Relaxed point defects in EuNiN (Pnma)

Each is one defect in a periodic cell, named by the atoms that it adds and removes. Nearby atoms may have rearranged, and its site needn't be the most stable one. Unless it was free, the lattice is the bulk crystal's, which may come from another functional.

One N vacancy (Eu24N23Ni24, net moment 144.9 μB), relaxed in r2SCAN:
71
Lattice="-8.7071 0 5.1057 -17.4142 0 0 0 -12.8153 0" pbc="T T T"
Eu -14.476 -11.794 0.039
Eu -17.29 -9.611 0.008
Eu -8.578 -9.611 0.015
Eu -14.476 -7.429 0.039
Ni -0.006 -6.408 0.002
Ni -14.59 -4.374 0.03
Ni -5.882 -4.378 0.03
Eu -8.844 -3.204 0.002
Eu -0.14 -3.204 0.01
Ni -14.59 -2.033 0.03
Ni -5.882 -2.029 0.03
Ni -0.006 0 0.002
Eu -5.757 -11.7 0.056
Eu -5.757 -7.523 0.056
N -10.827 -9.611 1.214
N -2.097 -9.611 1.204
N -9.455 -5.405 1.231
N -9.455 -1.002 1.231
N -18.182 -5.395 1.253
N -13.818 -5.382 1.302
N -5.115 -5.396 1.292
N -18.182 -1.013 1.253
N -13.818 -1.026 1.302
N -5.115 -1.012 1.292
N -6.451 -9.611 1.359
Eu -18.823 -11.706 2.499
Eu -10.113 -11.712 2.494
Eu -18.823 -7.517 2.499
Eu -10.113 -7.511 2.494
Ni -18.948 -4.377 2.513
Ni -10.225 -4.38 2.495
Eu -13.201 -3.204 2.535
Eu -4.497 -3.204 2.534
Ni -18.948 -2.03 2.513
Ni -10.225 -2.027 2.495
Ni -7.175 -10.784 2.599
Ni -15.87 -10.718 2.583
Eu -21.633 -9.611 2.582
Eu -12.9 -9.611 2.613
Ni -15.87 -8.505 2.583
Ni -7.175 -8.439 2.599
Ni -13.057 -6.405 2.553
Ni -4.353 -6.401 2.552
Eu -16.006 -5.302 2.608
Eu -7.301 -5.298 2.599
Eu -16.006 -1.106 2.608
Eu -7.301 -1.109 2.599
Ni -13.057 -0.002 2.553
Ni -4.353 -0.006 2.552
N -10.946 -3.204 3.732
N -21.011 -11.81 3.812
N -16.632 -11.777 3.818
N -12.291 -11.808 3.811
N -21.011 -7.412 3.812
N -16.632 -7.446 3.818
N -12.291 -7.415 3.811
N -19.67 -3.204 3.753
N -7.946 -11.804 3.855
N -7.946 -7.419 3.855
N -24.022 -3.204 3.896
N -15.314 -3.204 3.897
Eu -20.349 -5.295 5.046
Eu -11.652 -5.296 5.04
Eu -20.349 -1.113 5.046
Eu -11.652 -1.112 5.04
Ni -17.401 -12.796 5.085
Ni -20.26 -10.785 5.079
Ni -11.525 -10.786 5.071
Ni -20.26 -8.438 5.079
Ni -11.525 -8.437 5.071
Ni -17.401 -6.427 5.085
